Relaxed surfaces of Y12Ag5In (Immm)

Miller indices refer to the conventional cell with roughly a = 9.8 Å, b = 9.8 Å, c = 10.3 Å. A slab's termination, or an adsorbate's site, needn't be the most stable one. Unless it was free, the lattice is the bulk crystal's, which may come from another functional.

A (013) slab (40 Ag, 8 In and 96 Y atoms), relaxed in r2SCAN:
144
Lattice="16.4247 0 0 -5.9344 18.8326 0 0 0 28.3137" pbc="T T F"
Ag 14.251 4.49 7.934
Ag 11.254 13.898 7.916
In 2.621 6.003 8.017
Y 11.343 3.576 8.083
Y 8.335 12.975 8.094
Ag 2.885 0.902 8.154
Ag -0.081 10.332 8.155
Y 0.827 3.255 8.803
Y -0.421 7.224 8.807
Y -2.201 12.533 8.84
Y -3.523 16.717 8.837
Y 7.978 2.543 9.063
Y 5.012 11.899 9.057
Y 10.772 0.406 9.23
Y 9.083 5.856 9.235
Y 7.82 9.809 9.224
Y 6.07 15.266 9.217
Y 4.297 3.496 9.312
Y 2.558 9.015 9.322
Y -0.404 18.497 9.349
Y 1.373 12.861 9.355
Ag 0.099 0.053 9.485
Ag -2.845 9.432 9.48
Y 5.382 6.872 9.65
Y 11.078 11.438 9.844
Y 9.699 15.811 9.84
Y 2.463 16.301 9.81
Y 14.058 2.03 9.871
Y 12.683 6.395 9.876
Ag 10.353 8.436 10.294
Ag 7.403 17.861 10.266
Ag -4.066 14.245 10.391
Ag -1.174 4.806 10.472
Y 2.155 5.851 10.938
Y -0.851 15.26 10.872
Y 2.483 0.794 10.988
In 10.376 3.276 11.041
Y -0.477 10.189 10.991
In 7.385 12.672 11.053
Ag 5.636 1.797 11.209
Ag 2.682 11.176 11.223
Ag 7.718 7.61 11.27
Ag 4.816 17.043 11.264
Y 8.299 0.327 11.924
Y 6.973 4.535 11.923
Y 5.348 9.71 11.933
Y 4.03 13.898 11.935
Y 12.506 9.14 12.223
Y 9.545 18.511 12.224
Y 0.172 3.069 12.416
Y -1.065 6.998 12.418
Y -2.804 12.519 12.405
Y -4.023 16.385 12.404
Y 11.955 0.755 12.591
Y 10.227 6.246 12.595
Ag 4.638 6.647 12.629
Y 8.986 10.173 12.585
Y 7.261 15.639 12.579
Y 10.096 13.531 12.711
Ag 1.539 16.008 12.709
Y 13.049 4.114 12.773
Y 3.812 3.492 13.118
Y 2.159 8.739 13.12
Y 0.828 12.934 13.11
Y -0.809 18.126 13.108
Ag 1.448 5.632 13.748
Ag -1.498 15.055 13.7
Ag 6.483 2.035 13.783
Ag 3.518 11.467 13.799
Y 4.127 16.831 14.111
In 1.63 0.501 14.155
Y 9.585 3.024 14.152
Y 7.127 7.418 14.161
In -1.342 9.941 14.158
Y 6.65 12.443 14.202
Ag 10.229 8.407 14.531
Ag 7.26 17.808 14.514
Ag -1.161 4.81 14.566
Ag -4.15 14.22 14.614
Y 14.553 1.703 15.194
Y 12.9 6.95 15.195
Y 11.587 11.148 15.205
Y 9.95 16.34 15.204
Y 3.663 6.328 15.541
Ag 9.238 13.266 15.605
Y 0.681 15.744 15.602
Y 7.725 0.269 15.729
Ag 12.074 3.795 15.684
Y 6.484 4.196 15.718
Y 4.757 9.687 15.723
Y 3.516 13.635 15.734
Y 1.352 3.444 15.896
Y 0.116 7.373 15.897
Y -1.624 12.889 15.91
Y -2.844 16.755 15.909
Y 4.205 1.302 16.091
Y 1.232 10.763 16.09
Y 11.363 0.732 16.381
Y 9.739 5.907 16.391
Y 8.413 10.114 16.389
Y 6.748 15.376 16.379
Ag 8.994 2.832 17.043
Ag 5.961 12.232 17.05
Ag 11.076 8.645 17.104
Ag 8.096 18.098 17.091
Y 0.764 0.253 17.323
In 6.336 7.166 17.273
Y -2.195 9.648 17.325
In 3.392 16.602 17.261
Y 14.557 4.591 17.376
Y 11.628 14.014 17.442
Ag 1.461 5.636 17.842
Ag -1.581 15.03 17.922
Ag 6.359 2.006 18.02
Ag 3.375 11.413 18.048
Y 4.029 4.046 18.438
Y 2.654 8.412 18.443
Y 8.314 12.974 18.503
Y 1.079 13.464 18.474
Y -0.3 17.836 18.469
Y 11.33 3.57 18.663
Ag 3.132 1.01 18.834
Ag 0.188 10.389 18.829
Y 14.154 1.427 18.992
Y 12.415 6.946 19.002
Y 11.182 10.778 18.965
Y 9.405 16.413 18.958
Y 8.892 0.633 19.09
Y 7.629 4.586 19.078
Y 5.94 10.036 19.084
Y 4.707 14.009 19.097
Y 8.734 7.898 19.251
Y 5.765 17.375 19.257
Y 0.708 3.218 19.506
Y -0.54 7.187 19.511
Y -2.124 12.557 19.476
Y -3.446 16.741 19.474
Ag 0.368 0.11 20.158
Y 5.369 6.866 20.231
Ag -2.597 9.539 20.16
Y 2.442 16.299 20.22
In 14.091 4.439 20.297
Ag 2.461 5.952 20.38
Ag -0.477 15.376 20.398

A (103) slab (40 Ag, 8 In and 96 Y atoms), relaxed in r2SCAN:
144
Lattice="16.4418 0 0 5.9111 18.81 0 0 0 28.3157" pbc="T T F"
In 13.701 6.028 7.988
Y 4.054 3.896 8.448
Y 6.996 13.299 8.442
Y 7.377 4.883 8.549
Y 10.485 7.04 8.535
Y 9.149 10.583 8.55
Y 6.209 1.173 8.583
Y 14.563 2.643 8.561
Y 16.35 8.313 8.563
Y 17.594 11.786 8.565
Y 10.32 14.309 8.588
Y 13.32 16.481 8.634
Y 19.503 17.885 8.562
Ag 11.74 1.432 8.731
Ag 14.723 10.918 8.732
Ag 1.12 3.235 9.248
Ag 2.035 6.117 9.249
Ag 4.065 12.666 9.206
Ag 4.943 15.492 9.203
Ag 7.824 7.873 9.318
Ag 10.708 17.305 9.329
Ag 16.34 0.118 9.517
Ag 19.28 9.361 9.517
Y 9.177 2.277 10.148
Y 12.128 11.692 10.138
Y 7.778 16.377 10.135
Y 2.962 0.931 10.183
Y 4.876 6.929 10.191
Y 13.224 8.111 10.25
Y 5.91 10.337 10.153
Y 12.116 4.594 10.251
Y 15.07 13.963 10.258
Y 18.571 14.828 10.299
Y 16.192 17.545 10.262
Y 15.629 5.427 10.361
In 6.014 3.285 10.986
In 8.953 12.675 10.975
Y 12.775 1.161 11.419
Y 15.727 10.549 11.42
Y 2.783 4.293 11.627
Y 8.918 5.689 11.638
Y 9.979 9.04 11.635
Y 19.204 11.449 11.615
Y 5.7 13.709 11.619
Y 21.017 17.244 11.615
Y 16.224 2.064 11.666
Y 18.048 7.837 11.662
Y 11.883 15.097 11.674
Y 12.921 18.441 11.677
Ag 7.042 8.136 11.973
Ag 9.978 17.513 11.987
Ag 9.959 0.498 12.541
Ag 10.813 3.273 12.547
Ag 12.908 9.941 12.543
Ag 13.796 12.705 12.538
Ag 11.82 6.62 12.619
Ag 14.801 16.012 12.595
Ag 16.758 5.069 12.926
Ag 19.675 14.483 12.891
Y 4.573 8.91 13.345
Y 7.516 18.293 13.345
Y 4.509 1.734 13.423
Y 5.669 5.402 13.427
Y 14.821 7.545 13.449
Y 7.458 11.156 13.409
Y 16.736 13.539 13.439
Y 8.599 14.801 13.398
Y 17.804 16.94 13.44
Y 13.75 4.147 13.451
Y 7.965 2.652 13.626
Y 10.925 12.079 13.605
In 14.81 0.494 14.159
In 17.779 9.933 14.157
Y 8.182 7.775 14.69
Y 11.133 17.158 14.71
Y 1.325 2.882 14.866
Y 10.478 5.025 14.889
Y 2.396 6.279 14.865
Y 11.638 8.693 14.893
Y 4.253 12.297 14.876
Y 13.459 14.436 14.918
Y 5.322 15.698 14.877
Y 14.599 18.081 14.906
Y 11.574 1.517 14.971
Y 14.542 10.944 14.97
Ag 15.83 5.358 15.39
Ag 18.824 14.753 15.425
Ag 4.327 3.806 15.697
Ag 7.256 13.225 15.72
Ag 3.238 0.486 15.773
Ag 5.334 7.153 15.769
Ag 6.187 9.929 15.775
Ag 8.262 16.531 15.778
Ag 9.104 2.29 16.343
Ag 12.079 11.724 16.329
Y 16.364 8.362 16.65
Y 9.136 10.796 16.638
Y 10.175 14.14 16.641
Y 6.167 1.387 16.681
Y 14.54 2.589 16.654
Y 7.228 4.738 16.678
Y 13.363 6.133 16.689
Y 17.482 11.993 16.701
Y 16.357 15.528 16.697
Y 19.296 17.788 16.701
Y 3.372 9.266 16.897
Y 6.331 18.688 16.896
In 10.132 7.142 17.33
In 13.105 16.562 17.341
Y 16.959 5 17.954
Y 19.928 14.409 18.016
Y 2.923 2.316 18.066
Y 11.271 3.497 18.125
Y 4.03 5.833 18.065
Y 13.185 9.495 18.133
Y 5.866 11.692 18.054
Y 6.987 15.273 18.057
Y 10.236 0.09 18.162
Y 6.969 8.15 18.168
Y 14.28 12.86 18.181
Y 9.929 17.544 18.178
Ag 13.308 1.065 18.798
Ag 16.248 10.309 18.798
Ag 8.323 2.553 18.997
Ag 11.349 11.932 18.987
Ag 14.111 4.309 19.067
Ag 15.026 7.192 19.068
Ag 17.115 13.745 19.113
Ag 17.993 16.571 19.11
Ag 4.407 8.995 19.584
Ag 7.334 18.319 19.583
Y 9.937 9.254 19.732
Y 8.737 12.755 19.682
Y 11.738 14.928 19.728
Y 16.238 2.114 19.753
Y 5.661 3.387 19.78
Y 8.769 5.544 19.767
Y 18.026 7.783 19.755
Y 18.996 11.351 19.753
Y 20.906 17.45 19.751
Y 12.908 18.653 19.766
Y 12.092 6.531 19.867
Y 15.061 15.937 19.874
In 2.446 4.399 20.327

A (301) slab (40 Ag, 8 In and 96 Y atoms), relaxed in r2SCAN:
144
Lattice="9.8585 0 0 0 32.5518 0 0 0 27.8436" pbc="T T F"
Ag 3.36 0.161 7.841
Ag 6.499 0.161 7.841
Y 4.929 23.537 8.328
Ag 0 32.508 8.307
Y 0 7.318 8.378
Y 1.915 30.12 8.372
Y 7.944 30.12 8.372
Y 3.18 5.492 8.515
Y 6.679 5.492 8.515
Y 1.721 21.535 8.517
Y 8.138 21.535 8.517
Ag 4.929 29.011 8.625
Y 2.931 13.978 8.664
Y 6.928 13.978 8.664
Ag 0 12.753 8.903
Y 0 18.359 9.097
Y 4.929 2.429 9.162
Y 0 3.83 9.306
Ag 4.929 26.376 9.307
In 0 27.757 9.299
In 4.929 11.606 9.443
Y 4.929 20.156 9.41
Ag 0 10.112 9.498
Y 1.864 25.123 9.797
Y 7.995 25.123 9.797
Y 3.055 8.943 9.895
Y 6.804 8.943 9.895
Y 4.929 31.46 10.107
Y 1.881 0.857 10.409
Y 7.977 0.857 10.409
Y 0 15.172 10.432
Y 3.059 17.077 10.586
Y 6.799 17.077 10.586
Ag 3.397 22.668 10.702
Ag 6.462 22.668 10.702
Ag 1.501 6.484 10.769
Ag 8.358 6.484 10.769
Ag 4.929 6.692 10.821
Ag 0 22.888 10.764
Y 3.162 28.332 11.172
Y 6.697 28.332 11.172
Y 0 30.277 11.267
Y 1.77 12.079 11.41
Y 8.088 12.079 11.41
Y 4.929 14.009 11.495
Y 3.077 4.113 11.661
Y 6.781 4.113 11.661
Y 1.799 20.281 11.651
Y 8.059 20.281 11.651
Y 4.929 25.085 11.901
Ag 0 2.74 11.982
Ag 4.929 18.972 12.026
Y 0 8.847 12.104
Y 0 26.763 12.293
In 4.929 1.485 12.414
Y 4.929 10.515 12.451
In 0 17.712 12.555
Ag 0 0.146 12.812
Ag 4.929 16.444 12.991
Y 0 5.337 13.141
Y 4.929 21.595 13.104
Y 3.041 31.429 13.176
Y 6.817 31.429 13.176
Y 1.779 23.547 13.274
Y 8.079 23.547 13.274
Y 3.15 7.325 13.355
Y 6.708 7.325 13.355
Y 1.903 15.147 13.412
Y 7.956 15.147 13.412
Ag 1.408 29.133 13.803
Ag 4.929 29.121 13.814
Ag 8.451 29.133 13.803
Ag 0 12.849 14.029
Ag 3.522 12.837 14.041
Ag 6.337 12.837 14.041
Y 3.026 26.823 14.432
Y 6.832 26.823 14.432
Y 1.779 2.093 14.488
Y 8.079 2.093 14.488
Y 3.15 18.422 14.57
Y 6.708 18.422 14.57
Y 4.929 4.081 14.702
Y 1.888 10.54 14.668
Y 7.971 10.54 14.668
Y 0 20.374 14.74
Ag 0 25.525 14.853
Ag 4.929 9.272 15.032
In 4.929 24.258 15.289
In 0 7.932 15.43
Y 0 31.454 15.393
Y 4.929 15.207 15.55
Y 4.929 0.571 15.74
Ag 0 22.997 15.818
Ag 4.929 6.678 15.862
Y 0 16.885 15.943
Y 1.852 5.305 16.182
Y 8.006 5.305 16.182
Y 3.13 21.688 16.193
Y 6.728 21.688 16.193
Y 0 27.96 16.349
Y 3.159 29.89 16.433
Y 6.7 29.89 16.433
Y 4.929 11.693 16.577
Y 1.767 13.637 16.672
Y 8.091 13.637 16.672
Ag 0 2.726 17.022
Ag 3.428 2.934 17.074
Ag 6.43 2.934 17.074
Ag 4.929 19.082 17.08
Ag 1.532 19.302 17.142
Ag 8.326 19.302 17.142
Y 1.87 24.893 17.257
Y 7.989 24.893 17.257
Y 3.048 8.561 17.434
Y 6.81 8.561 17.434
Y 4.929 26.798 17.412
Y 0 10.51 17.736
Y 1.874 0.475 17.948
Y 7.984 0.475 17.948
Y 3.065 16.846 18.047
Y 6.793 16.846 18.047
Ag 4.929 31.858 18.345
Y 0 21.814 18.433
In 0 30.363 18.401
Y 4.929 5.588 18.537
In 4.929 14.212 18.544
Ag 0 15.593 18.537
Y 0 6.989 18.682
Y 4.929 23.61 18.747
Ag 4.929 29.217 18.94
Ag 0 12.959 19.218
Y 1.998 27.992 19.179
Y 7.86 27.992 19.179
Y 1.749 3.926 19.329
Y 8.109 3.926 19.329
Y 3.209 20.435 19.327
Y 6.65 20.435 19.327
Y 4.929 2.1 19.466
Ag 4.929 9.461 19.537
Y 3.015 11.85 19.472
Y 6.844 11.85 19.472
Y 0 18.432 19.516
Ag 1.569 9.257 20.002
Ag 8.289 9.257 20.002
